Relaxed point defects in CeO2 (Fm-3m)

Each is one defect in a periodic cell, named by the atoms that it adds and removes. Nearby atoms may have rearranged, and its site needn't be the most stable one. Unless it was free, the lattice is the bulk crystal's, which may come from another functional.

One interstitial C atom (CCe20O40, charge +1, atomic moments summing to 0.9 μB), loosely relaxed in HSE06:
61
Lattice="-2.7188 5.4376 8.1563 8.1563 5.4376 2.7188 -8.1563 5.4376 -2.7188" pbc="T T T"
O -6.828 6.776 -1.389
Ce -2.74 2.697 -0.032
Ce -5.453 5.386 -0.049
Ce -0.002 5.437 0.024
Ce -2.693 8.142 -0.024
O -4.09 4.007 1.279
O -1.351 4.012 1.333
O -6.724 6.675 1.279
O -3.977 6.685 1.32
O -1.311 6.765 1.345
O 1.376 6.779 1.346
O -4.079 9.449 1.336
O 4.03 6.791 1.401
O -1.373 9.494 1.366
O 1.349 9.475 1.371
O 1.36 4.058 1.518
Ce -0.052 2.627 2.701
Ce -2.688 5.351 2.676
Ce 8.112 5.434 2.724
Ce 2.76 5.461 2.718
Ce -5.188 7.916 2.708
Ce -0.005 8.178 2.712
C -7.441 8.858 2.707
Ce -2.738 10.852 2.731
O -6.894 9.419 3.805
O -1.431 4.16 4.017
O -4.001 6.699 4.102
O 4.059 6.743 4.091
O 1.321 6.763 4.062
O 6.768 6.765 4.086
O -1.397 6.916 4.063
O -4.104 9.477 4.103
O 1.346 9.465 4.087
O -9.612 9.624 4.125
O -1.375 9.582 4.115
O -4.093 12.201 4.084
O -1.376 12.255 4.053
O 1.268 3.98 4.331
Ce -0.213 5.716 5.443
Ce 2.698 8.136 5.434
Ce 0.032 10.904 5.442
Ce -2.682 13.633 5.425
Ce -2.761 8.25 5.472
Ce -5.404 10.942 5.456
O -6.81 9.511 6.624
O -4.13 6.823 6.805
O 1.302 6.771 6.822
O -1.443 6.922 6.805
O 1.34 9.464 6.789
O 4.052 9.451 6.761
O -4.097 9.556 6.803
O -6.796 12.246 6.796
O -4.082 12.246 6.777
O -1.378 12.267 6.812
O -1.363 9.58 6.872
O 1.413 12.123 6.864
Ce -0.007 8.192 8.203
Ce 2.711 10.836 8.154
Ce -0.068 13.53 8.155
O 1.347 9.525 9.509
O 4.05 9.511 9.504

One interstitial C atom (CCe20O40), loosely relaxed in HSE06:
61
Lattice="-2.7188 5.4376 8.1563 8.1563 5.4376 2.7188 -8.1563 5.4376 -2.7188" pbc="T T T"
O -6.824 6.78 -1.386
Ce -2.735 2.698 -0.027
Ce -5.449 5.391 -0.049
Ce -0.014 5.429 0.021
Ce -2.708 8.138 -0.016
O -4.088 4.02 1.284
O -1.36 4.029 1.329
O 4.05 4.073 1.35
O -6.747 6.673 1.266
O -4.018 6.712 1.33
O -1.331 6.769 1.338
O 1.367 6.777 1.331
O -4.049 9.472 1.334
O 4.036 6.792 1.405
O -1.356 9.494 1.369
O 1.357 9.478 1.38
O 1.345 4.055 1.496
Ce -0.046 2.652 2.72
Ce -2.713 5.383 2.683
Ce 8.118 5.438 2.729
Ce 2.746 5.454 2.733
Ce -5.29 7.971 2.714
Ce 0.001 8.162 2.72
C -7.4 8.912 2.709
Ce -2.734 10.846 2.725
O -6.82 9.485 3.853
O -1.466 4.126 3.993
O -4.041 6.72 4.099
O 1.349 6.801 4.05
O 4.068 6.751 4.095
O 6.778 6.776 4.098
O -1.395 6.879 4.05
O -4.062 9.49 4.098
O 1.352 9.479 4.091
O -1.357 9.562 4.11
O -4.083 12.203 4.08
O -1.37 12.247 4.063
O -9.639 9.581 4.151
O 1.342 4.053 4.29
Ce -0.17 5.593 5.437
Ce 2.692 8.139 5.437
Ce -5.414 10.92 5.431
Ce 0.023 10.896 5.442
Ce -2.697 13.622 5.428
Ce -2.745 8.205 5.454
O -6.807 9.498 6.642
O -4.125 6.808 6.813
O 1.336 6.805 6.823
O -1.431 6.884 6.801
O -4.094 9.533 6.793
O 1.329 9.476 6.791
O 4.034 9.464 6.77
O -6.8 12.233 6.795
O -4.085 12.236 6.778
O -1.379 12.255 6.8
O -1.374 9.562 6.863
O 1.388 12.118 6.881
Ce -0.061 13.537 8.143
Ce -0.013 8.171 8.185
Ce 2.706 10.835 8.163
O 4.034 9.504 9.513

One interstitial N atom (Ce20NO40, charge -2, atomic moments summing to 0.7 μB), loosely relaxed in r2SCAN:
61
Lattice="-2.7188 5.4376 8.1563 8.1563 5.4376 2.7188 -8.1563 5.4376 -2.7188" pbc="T T T"
O -6.801 6.803 -1.38
O -4.062 4.074 -1.349
Ce -0.015 0.028 0.025
Ce -2.718 2.718 -0.002
Ce -5.422 5.408 -0.03
Ce -0.001 5.422 0.014
Ce -2.719 8.155 -0.003
O -1.362 4.072 1.337
O -6.715 6.682 1.271
O -4.062 6.799 1.349
O -4.091 9.506 1.344
O -4.082 4.067 1.355
O 1.358 4.08 1.358
O -1.355 6.797 1.356
O 1.361 6.794 1.355
O 4.081 6.801 1.375
O -1.37 9.506 1.361
O 1.363 9.509 1.373
Ce -2.743 5.456 2.699
Ce 2.721 5.451 2.699
Ce -5.498 8.137 2.726
Ce 0.01 8.149 2.723
N -8.15 8.162 2.71
Ce -2.75 10.846 2.701
Ce -0.014 2.704 2.781
O 1.386 4.105 4.043
O -1.46 4.163 3.995
O -1.445 12.15 3.985
O -4.055 6.801 4.074
O -1.351 6.815 4.078
O 1.357 6.782 4.072
O 4.068 6.792 4.074
O 6.782 6.798 4.064
O -4.06 9.508 4.073
O -1.344 9.501 4.075
O 1.361 9.477 4.082
O -4.096 12.24 4.078
O -9.597 9.626 4.16
O -6.711 9.6 4.17
Ce -0.015 5.397 5.447
Ce 2.704 8.146 5.445
Ce -2.704 8.165 5.424
Ce -5.406 10.903 5.45
Ce 0.014 10.913 5.422
Ce -2.659 13.612 5.425
O -4.074 6.806 6.796
O -1.362 6.833 6.787
O 1.344 6.811 6.794
O -4.067 9.518 6.796
O -1.357 9.529 6.797
O 1.35 9.497 6.791
O 4.053 9.509 6.797
O -6.786 12.242 6.79
O -4.064 12.243 6.806
O -1.384 12.209 6.825
O 1.457 12.149 6.874
Ce -0.011 8.162 8.146
Ce 0.014 13.607 8.091
Ce 2.742 10.854 8.17
O 1.356 9.514 9.512
O 4.063 9.512 9.52

One interstitial N atom (Ce20NO40, charge +2, atomic moments summing to 0.8 μB), loosely relaxed in r2SCAN:
61
Lattice="-2.7188 5.4376 8.1563 8.1563 5.4376 2.7188 -8.1563 5.4376 -2.7188" pbc="T T T"
O -4.231 6.809 -1.353
O -7.048 6.882 -1.437
O -4.078 4.086 -1.335
Ce -2.745 2.765 -0.056
Ce -5.437 5.412 0.039
Ce -0.005 5.418 0.03
Ce -2.768 8.114 0
N 0.009 2.011 0.707
O -1.083 1.436 1.283
O -4.1 4.084 1.313
O 1.357 6.821 1.348
O -6.786 6.873 1.337
O -1.383 9.535 1.301
O 1.368 9.545 1.314
O -1.391 4.131 1.436
O 1.412 4.141 1.448
O -4.086 6.773 1.365
O -1.358 6.826 1.355
O -4.082 9.496 1.374
Ce -2.716 5.466 2.724
Ce 2.771 5.482 2.71
Ce 0.007 8.17 2.705
Ce -5.415 8.163 2.757
Ce -2.738 10.8 2.753
Ce 0.012 2.948 2.977
O -9.506 9.409 4.027
O -1.37 12.276 4.028
O -4.061 6.793 4.076
O -1.319 6.84 4.077
O 4.246 6.793 4.068
O 1.436 6.855 4.068
O -6.788 9.541 4.121
O -4.058 9.5 4.093
O -1.367 9.536 4.071
O 1.359 9.562 4.057
O -4.085 12.175 4.06
O -1.362 4.157 4.153
O 1.391 4.175 4.168
Ce 2.762 8.172 5.415
Ce -5.461 10.863 5.448
Ce -0.013 10.891 5.416
Ce -2.754 13.497 5.394
Ce 0.045 5.523 5.484
Ce -2.702 8.12 5.467
O -4.103 6.688 6.751
O -1.31 6.724 6.778
O 1.398 6.862 6.809
O -4.086 9.468 6.81
O -1.337 9.488 6.808
O 1.362 9.54 6.763
O 4.09 9.483 6.754
O -4.145 12.17 6.802
O -1.391 12.176 6.776
O 1.352 12.245 6.772
Ce -2.722 16.032 7.956
Ce 0.057 8.243 8.113
Ce 2.722 10.872 8.114
Ce 0.006 13.57 8.14
O 4.067 9.394 9.441
O 1.388 9.54 9.494
O 1.361 12.269 9.494

One interstitial N atom (Ce39NO78, charge -3), relaxed in r2SCAN:
118
Lattice="-8.1563 5.4376 8.1563 -8.1563 -8.1563 5.4376 8.1563 5.4376 8.1563" pbc="T T T"
O -1.355 -1.373 1.354
Ce -2.703 -0.022 2.703
O -3.987 1.266 3.985
O -4.082 -4.079 4.077
O -4.077 -1.382 4.073
O -1.349 -1.367 4.077
O -1.336 1.357 4.08
O 1.366 1.357 4.083
Ce -5.438 -5.453 5.43
Ce -2.733 -2.714 5.431
Ce -0.007 0.017 5.433
Ce -5.438 0.105 5.438
N -5.435 2.72 5.435
Ce -2.825 2.718 5.437
Ce 2.719 2.718 5.437
O -6.795 -6.795 6.809
O -6.794 -4.086 6.793
O -4.081 -4.087 6.794
O -6.797 -1.383 6.794
O -4.078 -1.384 6.794
O -1.363 -1.354 6.784
O -1.335 1.361 6.799
O 1.365 1.365 6.799
O -1.336 4.081 6.795
O 1.366 4.079 6.79
O 4.071 4.08 6.791
O -6.888 1.268 6.888
O -3.987 1.267 6.889
O -6.889 4.169 6.888
O -3.986 4.17 6.888
Ce -5.438 -2.712 8.136
Ce -5.438 2.72 8.051
Ce -0.007 2.715 8.139
Ce -8.163 -5.434 8.173
Ce -8.171 -0.015 8.177
Ce -2.704 -0.015 8.178
O -9.491 -4.08 9.512
O -6.791 -4.085 9.514
O -4.084 -4.084 9.513
O -9.52 -1.365 9.529
O -6.794 -1.373 9.516
O -4.081 -1.372 9.517
O -1.355 -1.365 9.528
O -9.526 1.359 9.522
O -6.799 1.355 9.537
O -4.077 1.354 9.537
O -1.35 1.359 9.523
O 1.362 1.367 9.518
O -6.796 4.075 9.539
O -4.079 4.076 9.54
O -1.363 4.065 9.51
O 1.362 4.076 9.502
O 4.076 4.076 9.502
Ce -8.163 -2.736 10.878
Ce -2.712 -2.736 10.878
Ce -10.89 -0.006 10.88
Ce -5.438 0.006 10.859
Ce 0.015 -0.006 10.88
Ce -8.142 2.712 10.869
Ce -2.733 2.712 10.869
Ce 2.719 2.733 10.881
Ce -5.437 5.418 10.867
Ce -0.015 5.415 10.859
O 1.267 6.704 12.143
O -9.505 -1.352 12.234
O -6.795 -1.357 12.226
O -4.081 -1.357 12.225
O -1.37 -1.352 12.234
O -12.233 -1.338 12.24
O -9.516 1.359 12.234
O -6.793 1.359 12.233
O -4.083 1.359 12.234
O -1.359 1.359 12.233
O 1.363 1.359 12.234
O -6.795 4.075 12.242
O -4.08 4.075 12.241
O -1.37 4.07 12.234
O 1.358 4.055 12.229
O -4.085 6.795 12.24
O -1.384 6.794 12.235
Ce -10.86 -2.697 13.609
Ce -5.438 -2.7 13.6
Ce -0.015 -2.697 13.608
Ce -8.142 0.006 13.599
Ce -2.734 0.006 13.599
Ce -5.438 2.712 13.608
Ce 0.014 2.724 13.587
Ce -2.712 5.454 13.59
Ce 0.103 8.156 13.593
O -6.796 -1.358 14.928
O -4.079 -1.357 14.928
O -9.526 1.36 14.945
O -6.799 1.364 14.931
O -4.076 1.364 14.93
O -1.349 1.36 14.946
O -1.355 4.083 14.939
O -12.237 -1.359 14.965
O -9.512 -1.346 14.958
O -1.363 -1.347 14.957
O -6.794 4.091 14.95
O -4.081 4.091 14.951
O -4.084 6.803 14.954
O -1.383 6.799 14.956
O -1.383 9.518 14.95
Ce -10.868 0.003 16.329
Ce -8.172 2.734 16.29
Ce -2.703 2.734 16.29
Ce -5.438 5.43 16.331
Ce -2.712 8.153 16.295
Ce -5.438 -0.001 16.418
O -6.889 1.45 17.579
O -3.986 1.452 17.579
O -9.54 1.357 17.669
O -6.797 4.102 17.674
O -4.078 4.102 17.673
O -4.081 6.805 17.674
Ce -5.438 2.612 19.03
O -6.798 4.099 20.394

One interstitial N atom (Ce39NO78, charge -1), loosely relaxed in r2SCAN:
118
Lattice="-8.1563 5.4376 8.1563 -8.1563 -8.1563 5.4376 8.1563 5.4376 8.1563" pbc="T T T"
O -1.366 -1.362 1.355
Ce -2.724 -0.001 2.716
O -4.067 -4.066 4.055
O -4.083 -1.355 4.071
O -1.367 -1.365 4.074
O -4.101 1.359 4.076
O -1.41 1.369 4.08
O 1.279 1.28 4.251
Ce -8.157 -8.152 5.442
Ce -5.413 -5.412 5.388
Ce -2.721 -2.72 5.433
Ce -5.449 0.006 5.436
Ce -2.739 2.711 5.442
Ce 2.692 2.694 5.421
Ce -0.014 -0.01 5.456
O -6.875 -3.901 6.727
N -6.759 -6.754 6.841
O -4.063 -4.062 6.772
O -4.092 -1.36 6.79
O -1.377 -1.374 6.807
O -6.804 -1.285 6.797
O -6.808 1.39 6.794
O -4.092 1.356 6.799
O -1.379 1.352 6.805
O -6.809 4.089 6.795
O -4.09 4.072 6.791
O -1.36 4.064 6.793
O 1.354 4.065 6.796
O 4.069 4.064 6.784
O 1.353 1.354 6.863
O -5.962 -5.96 7.636
Ce -5.462 -2.737 8.133
Ce -8.162 0.006 8.15
Ce -2.705 5.424 8.149
Ce 2.715 5.426 8.147
Ce -8.212 -5.41 8.185
Ce -2.734 -0.012 8.158
Ce -5.448 2.719 8.156
Ce -0.003 2.706 8.162
O -9.545 -4.063 9.528
O -6.825 -4.062 9.535
O -4.099 -4.102 9.497
O -9.524 -1.355 9.509
O -6.805 -1.361 9.507
O -4.092 -1.381 9.507
O -1.372 -1.373 9.517
O -4.085 1.33 9.513
O -1.368 1.342 9.518
O -9.521 1.361 9.508
O -6.801 1.352 9.515
O 1.353 1.355 9.529
O -4.083 4.027 9.525
O -6.81 4.062 9.509
O -1.356 4.061 9.518
O 1.359 4.074 9.509
O 4.075 4.075 9.504
Ce -8.158 -2.719 10.874
Ce -2.737 -2.737 10.861
Ce -10.872 -0.005 10.86
Ce -5.444 -0.016 10.87
Ce -0.005 -0.007 10.879
Ce -8.161 2.714 10.874
Ce -2.719 2.699 10.871
Ce 2.71 2.722 10.866
Ce -5.415 5.385 10.903
Ce 0.001 5.437 10.869
O -12.236 -1.35 12.192
O -9.511 -1.361 12.223
O -6.796 -1.375 12.23
O -4.082 -1.375 12.227
O -1.368 -1.368 12.232
O -6.799 1.334 12.232
O -4.085 1.341 12.231
O -1.368 1.35 12.231
O -9.515 1.355 12.228
O 1.365 1.359 12.205
O -6.793 4.03 12.235
O -4.071 4.049 12.246
O -1.368 4.081 12.226
O 1.359 4.085 12.225
O -1.365 6.794 12.227
O 1.346 6.801 12.231
O -4.066 6.769 12.253
Ce -8.155 -0.009 13.591
Ce -2.724 -0.009 13.593
Ce -5.45 2.701 13.597
Ce -0.012 2.736 13.585
Ce -2.724 5.438 13.596
Ce -0.012 8.158 13.59
O -12.064 -1.44 14.879
O -6.772 -1.367 14.947
O -4.079 -1.365 14.949
O -1.376 -1.368 14.946
O -9.52 1.347 14.947
O -4.102 1.352 14.95
O -4.092 4.072 14.95
O -1.369 6.803 14.948
O -9.449 -1.364 14.951
O -6.81 1.348 14.955
O -1.409 1.359 14.963
O -6.807 4.062 14.959
O -1.374 4.085 14.953
O -4.089 6.792 14.951
O -1.365 9.52 14.952
Ce -10.895 -0.024 16.29
Ce -5.445 -0.006 16.31
Ce -8.169 2.707 16.312
Ce -2.739 2.724 16.305
Ce -5.448 5.435 16.314
Ce -2.726 8.154 16.305
O -9.534 1.349 17.665
O -6.812 1.359 17.671
O -4.096 1.358 17.669
O -6.809 4.073 17.67
O -4.086 4.076 17.657
O -4.083 6.796 17.664
Ce -5.447 2.721 19.031
O -6.808 4.073 20.377

One interstitial N atom (Ce39NO78, charge +1), loosely relaxed in r2SCAN:
118
Lattice="-8.1563 5.4376 8.1563 -8.1563 -8.1563 5.4376 8.1563 5.4376 8.1563" pbc="T T T"
O -1.377 -1.359 1.336
Ce -2.733 -0.04 2.766
O -4.08 -4.072 4.078
O -4.064 -1.358 4.08
O -1.358 -1.338 4.068
O -4.081 1.339 4.083
O -1.376 1.391 4.094
O 1.38 1.392 4.093
Ce -5.399 -5.392 5.392
Ce -2.702 -2.716 5.444
Ce -5.439 -0.011 5.448
Ce 0.002 0.018 5.444
Ce -2.73 2.721 5.47
Ce 2.735 2.721 5.47
N -8.155 -6.172 6.175
O -6.782 4.006 6.74
O -9.295 -6.778 6.784
O -7.012 -6.779 6.785
O -4.047 -4.084 6.776
O -6.797 -1.356 6.807
O -4.068 -1.36 6.8
O -1.352 -1.352 6.785
O -6.79 1.334 6.795
O -4.074 1.362 6.806
O -1.354 1.365 6.809
O 1.358 1.365 6.81
O -4.072 4.086 6.814
O -1.363 4.09 6.843
O 1.368 4.09 6.842
O 4.076 4.086 6.814
O -6.736 -4.028 6.863
Ce -5.422 -2.698 8.163
Ce -8.154 -0.002 8.161
Ce -2.708 -0.001 8.162
Ce -5.42 2.698 8.163
Ce 0.003 2.722 8.175
Ce -2.73 5.44 8.173
Ce 2.735 5.44 8.172
Ce -8.154 -5.277 8.344
O -4.076 -4.093 9.511
O -4.073 -1.356 9.519
O -1.353 -1.368 9.498
O -9.516 -1.332 9.534
O -6.792 -1.333 9.533
O -1.354 1.349 9.537
O 1.358 1.349 9.537
O -9.513 1.374 9.519
O -6.796 1.374 9.519
O -4.07 1.361 9.518
O -6.775 4.077 9.492
O -4.068 4.081 9.541
O -1.356 4.074 9.537
O 1.36 4.074 9.538
O 4.071 4.082 9.542
O -9.524 -4.021 9.599
O -6.784 -4.02 9.6
Ce -8.154 -2.67 10.936
Ce -2.73 -2.726 10.856
Ce -10.864 0.009 10.875
Ce -5.446 0.008 10.874
Ce 0.003 -0.034 10.894
Ce -8.154 2.726 10.868
Ce -2.706 2.718 10.876
Ce 2.711 2.718 10.876
Ce -5.419 5.398 10.923
Ce 0.002 5.419 10.882
O -1.414 -1.422 12.179
O -12.206 -1.337 12.244
O -4.102 -1.336 12.244
O -9.508 1.374 12.232
O -6.8 1.375 12.231
O -4.074 1.367 12.234
O -6.794 4.101 12.224
O -4.087 4.079 12.236
O -4.071 6.776 12.24
O -1.357 6.772 12.227
O 1.362 6.772 12.228
O -9.51 -1.344 12.257
O -6.798 -1.344 12.258
O -1.367 1.334 12.257
O 1.371 1.335 12.257
O -1.355 4.053 12.253
O 1.359 4.054 12.252
Ce -2.754 0.046 13.55
Ce 0.002 8.102 13.547
Ce -8.154 0.011 13.605
Ce -5.451 2.722 13.6
Ce 0.002 2.694 13.632
Ce -2.711 5.427 13.605
O -9.51 1.358 14.946
O -6.799 1.359 14.947
O -4.105 1.355 14.933
O -6.8 4.085 14.941
O -1.369 9.443 14.896
O -12.36 -1.36 14.959
O -9.545 -1.362 14.961
O -6.762 -1.362 14.96
O -3.947 -1.36 14.961
O -1.415 1.41 15.02
O -4.084 4.078 14.956
O -1.355 4.081 14.962
O -4.078 6.799 14.962
O -1.362 6.772 14.953
Ce 0.002 10.692 16.158
Ce -10.886 -0.007 16.312
Ce -5.422 -0.007 16.313
Ce -8.155 2.709 16.31
Ce -2.729 2.739 16.319
Ce -5.445 5.438 16.319
Ce -2.733 8.137 16.319
O -9.518 1.339 17.645
O -6.79 1.339 17.644
O -4.076 1.345 17.669
O -6.799 4.069 17.655
O -4.08 4.081 17.675
O -4.082 6.798 17.675
Ce -5.423 2.712 19.012
O -6.738 4.016 20.335

One interstitial N atom (Ce39NO78, charge +3), loosely relaxed in r2SCAN:
118
Lattice="-8.1563 5.4376 8.1563 -8.1563 -8.1563 5.4376 8.1563 5.4376 8.1563" pbc="T T T"
O -1.38 -1.355 1.331
Ce -2.708 0.025 2.724
O -4.06 -3.924 3.972
O 1.337 1.295 4.013
O -4.068 -1.282 4.061
O -1.355 -1.335 4.072
O -4.082 1.393 4.094
O -1.379 1.401 4.091
Ce -5.438 -5.068 5.164
Ce -2.684 -2.662 5.438
Ce -5.438 0.021 5.439
Ce 2.718 2.72 5.426
Ce -0.038 0.017 5.484
Ce -2.746 2.724 5.451
O -6.503 -6.879 6.709
O -6.815 -4.114 6.715
O -4.061 -4.121 6.718
O 1.357 1.368 6.747
O -9.356 -6.783 6.804
O -6.796 -1.367 6.794
O -4.081 -1.37 6.793
O -1.366 -1.337 6.8
O -6.785 1.385 6.825
O -4.09 1.384 6.826
O -1.373 1.364 6.81
O -1.348 4.074 6.785
O 1.372 4.078 6.762
O 4.066 4.079 6.763
O -6.811 4.118 6.856
O -4.067 4.117 6.855
Ce -5.438 -2.703 8.139
Ce 0.015 2.717 8.139
Ce -2.63 5.372 8.095
Ce 8.068 5.375 8.095
Ce -8.219 -5.36 8.216
Ce -8.137 0.015 8.167
Ce -2.738 0.012 8.167
Ce -5.438 2.74 8.217
O -9.51 -4.063 9.524
O -6.798 -4.089 9.478
O -4.078 -4.089 9.479
O -6.783 -1.366 9.508
O -4.092 -1.367 9.509
O -9.503 -1.344 9.52
O -1.371 -1.344 9.519
O -9.512 1.365 9.525
O -6.794 1.369 9.54
O -4.081 1.366 9.539
O -1.365 1.365 9.525
O 1.357 1.39 9.462
O -1.338 4.082 9.488
O 1.359 4.122 9.482
O 4.08 4.121 9.481
O -6.825 4.078 9.648
O -4.051 4.074 9.648
Ce -10.851 0.012 10.846
Ce -0.023 0.014 10.844
Ce 2.719 2.846 10.775
Ce -8.131 -2.699 10.873
Ce -2.743 -2.697 10.872
Ce -5.438 0.007 10.898
Ce -8.178 2.688 10.889
Ce -2.698 2.69 10.888
Ce -0.014 5.464 10.882
Ce -5.439 5.168 11.238
O 1.342 1.514 12.127
O -9.491 -1.384 12.238
O -6.795 -1.36 12.238
O -4.08 -1.36 12.238
O -1.383 -1.383 12.238
O -12.204 -1.228 12.245
O 1.33 -1.227 12.249
O -1.365 4.103 12.231
O 1.348 4.156 12.216
O -4.06 6.733 12.166
O -1.343 6.839 12.249
O -6.806 1.322 12.275
O -4.07 1.323 12.275
O -9.521 1.36 12.258
O -1.354 1.361 12.255
O 1.36 6.831 12.251
O -6.818 3.982 12.383
O -4.061 3.983 12.384
Ce -5.438 -2.689 13.569
Ce -8.17 0.006 13.606
Ce -2.706 0.005 13.605
Ce -0.036 2.776 13.595
Ce -2.682 5.452 13.64
Ce 0.025 8.161 13.609
Ce -5.439 2.626 13.716
N -13.609 -1.98 14.333
O -12.541 -1.46 14.846
O -4.078 6.804 14.901
O -1.371 9.512 14.941
O -9.682 -1.346 14.962
O -6.842 -1.344 14.964
O -4.037 -1.344 14.964
O -6.801 1.346 15.009
O -4.076 1.345 15.008
O -9.504 1.384 14.987
O -1.372 1.384 14.986
O -6.804 4.079 15.021
O -4.073 4.078 15.022
O -1.354 4.101 14.956
O -1.348 6.802 14.968
Ce -8.143 2.744 16.347
Ce -2.732 2.742 16.348
Ce -5.438 5.447 16.316
Ce -2.736 8.153 16.296
Ce -5.439 0.007 16.362
Ce -10.816 0.075 16.375
O -4.077 6.826 17.62
O -9.523 1.375 17.681
O -6.791 1.392 17.728
O -4.087 1.392 17.728
O -6.797 4.1 17.714
O -4.078 4.099 17.711
Ce -5.438 2.776 19.071

One interstitial N atom (Ce39NO78, atomic moments summing to 0.8 μB), relaxed in r2SCAN:
118
Lattice="-8.1563 5.4376 8.1563 -8.1563 -8.1563 5.4376 8.1563 5.4376 8.1563" pbc="T T T"
O -1.364 -1.363 1.339
Ce -2.728 0 2.714
O -4.048 -4.056 4.034
O -1.349 -1.352 4.063
O -4.072 -1.349 4.065
O -4.1 1.361 4.079
O -1.409 1.381 4.087
O 1.299 1.269 4.21
Ce -5.364 -5.386 5.327
Ce -2.709 -2.709 5.431
Ce -5.446 0.005 5.433
Ce 2.687 2.698 5.422
Ce -0.005 -0.005 5.457
Ce -2.752 2.716 5.459
O -6.871 -3.91 6.718
O -4.059 -4.066 6.751
O -4.089 -1.36 6.787
O -1.371 -1.368 6.799
O -6.801 -1.29 6.796
O -6.805 1.39 6.794
O -4.095 1.363 6.804
O -1.378 1.355 6.806
O 1.351 1.357 6.841
O -6.824 4.087 6.799
O -4.101 4.082 6.81
O -1.368 4.07 6.803
O 1.35 4.069 6.793
O 4.062 4.063 6.774
N -6.741 -6.705 6.859
O -6.025 -5.89 7.587
Ce -5.463 -2.726 8.129
Ce -8.156 0.011 8.149
Ce 8.115 5.414 8.122
Ce -8.272 -5.386 8.228
Ce -2.732 -0.013 8.156
Ce -5.448 2.72 8.158
Ce -0.003 2.71 8.158
Ce -2.702 5.428 8.158
O -9.563 -4.054 9.545
O -6.842 -4.058 9.534
O -4.11 -4.111 9.483
O -4.094 -1.386 9.503
O -1.373 -1.374 9.512
O -9.52 -1.349 9.508
O -6.802 -1.347 9.506
O -4.08 1.326 9.515
O -1.363 1.339 9.522
O -9.515 1.366 9.505
O -6.797 1.387 9.517
O 1.355 1.356 9.516
O -6.796 4.135 9.524
O -1.356 4.06 9.521
O 1.36 4.076 9.505
O 4.078 4.078 9.498
O -4.077 4.016 9.55
Ce -2.746 -2.74 10.849
Ce -10.855 0.001 10.846
Ce -8.158 -2.708 10.884
Ce -5.44 -0.011 10.872
Ce 0 -0.009 10.872
Ce -8.157 2.718 10.876
Ce -2.7 2.68 10.874
Ce 2.712 2.733 10.851
Ce 0.002 5.435 10.867
Ce -5.358 5.321 10.955
O -9.51 -1.356 12.226
O -6.795 -1.371 12.229
O -4.082 -1.376 12.224
O -1.372 -1.383 12.225
O -12.227 -1.339 12.192
O -6.794 1.334 12.235
O -4.075 1.335 12.236
O -1.352 1.338 12.24
O -9.504 1.366 12.223
O 1.389 1.36 12.191
O -6.767 4.02 12.241
O -1.359 4.073 12.23
O 1.365 4.084 12.222
O -4.081 6.75 12.234
O -1.371 6.79 12.226
O 1.344 6.799 12.231
O -4.056 4.035 12.258
Ce -5.442 -2.726 13.58
Ce -8.153 -0.006 13.59
Ce -2.726 -0.013 13.594
Ce -5.447 2.683 13.615
Ce -0.004 2.739 13.586
Ce -2.709 5.435 13.607
Ce -0.014 8.151 13.58
O -12.104 -1.45 14.898
O -9.467 -1.363 14.95
O -6.776 -1.367 14.947
O -1.357 -1.363 14.941
O -9.518 1.351 14.943
O -4.088 6.791 14.939
O -1.366 6.799 14.947
O -1.374 9.513 14.943
O -4.072 -1.367 14.951
O -6.809 1.347 14.961
O -4.102 1.349 14.958
O -1.412 1.361 14.981
O -6.806 4.063 14.962
O -4.089 4.072 14.955
O -1.37 4.086 14.954
Ce -10.891 -0.023 16.283
Ce -5.446 -0.01 16.315
Ce -8.172 2.708 16.313
Ce -2.748 2.733 16.311
Ce -5.448 5.436 16.311
Ce -2.734 8.149 16.297
O -4.08 6.798 17.65
O -9.54 1.345 17.658
O -6.816 1.358 17.676
O -4.107 1.361 17.682
O -6.808 4.072 17.68
O -4.087 4.079 17.66
Ce -5.45 2.72 19.028
O -6.812 4.08 20.4

One interstitial N atom (Ce20NO40, charge +3), loosely relaxed in HSE06:
61
Lattice="-2.7188 5.4376 8.1563 8.1563 5.4376 2.7188 -8.1563 5.4376 -2.7188" pbc="T T T"
O -6.495 6.683 -1.48
O -4.055 4.028 -1.231
Ce -2.695 2.684 0
Ce -0.092 5.512 0.026
Ce -2.719 8.217 0.085
Ce -5.449 5.144 0.375
O 1.299 4.052 1.304
O -6.844 6.747 1.286
O -4.094 6.708 1.312
O -1.407 9.532 1.326
O -1.404 4.131 1.39
O -1.381 6.847 1.396
O 1.335 6.777 1.378
O 4.047 6.773 1.353
O -4.107 9.472 1.353
O -4.077 3.969 1.502
O 1.323 9.486 1.476
Ce 2.702 5.439 2.728
Ce -0.012 8.141 2.744
Ce -5.482 8.157 2.705
Ce -2.696 10.873 2.712
Ce -0.093 2.85 2.791
Ce -2.72 5.455 2.779
O -1.368 9.58 4.037
O -1.375 4.133 4.112
O 1.322 4.061 4.088
O 1.386 6.747 4.104
O 4.147 6.737 4.085
O -4.11 6.79 4.055
O -1.365 6.826 4.101
O 6.968 6.826 4.073
O -4.087 9.483 4.056
O -9.552 9.606 4.116
O -6.791 9.582 4.109
O -4.067 12.166 4.111
O -1.399 12.328 4.08
O 1.336 9.426 4.198
Ce -2.73 8.166 5.408
Ce -5.35 10.759 5.388
Ce -0.081 11.03 5.392
Ce -0.006 5.505 5.492
Ce 2.745 8.047 5.527
Ce -2.774 13.633 5.469
N -8.179 11.593 6.161
O -1.4 9.7 6.721
O -7.124 12.089 6.661
O -4.113 6.772 6.782
O 1.371 6.914 6.81
O -1.401 6.959 6.786
O -4.068 9.496 6.785
O 1.332 9.687 6.765
O -4.295 12.228 6.84
O -1.477 12.346 6.819
O 1.289 12.345 6.765
O 4.055 9.491 6.876
Ce -0.041 8.565 7.914
Ce 2.702 10.925 8.15
Ce -0.033 13.628 8.212
O 1.332 9.467 9.474
O 4.047 9.521 9.555
Ce 5.34 10.825 10.801
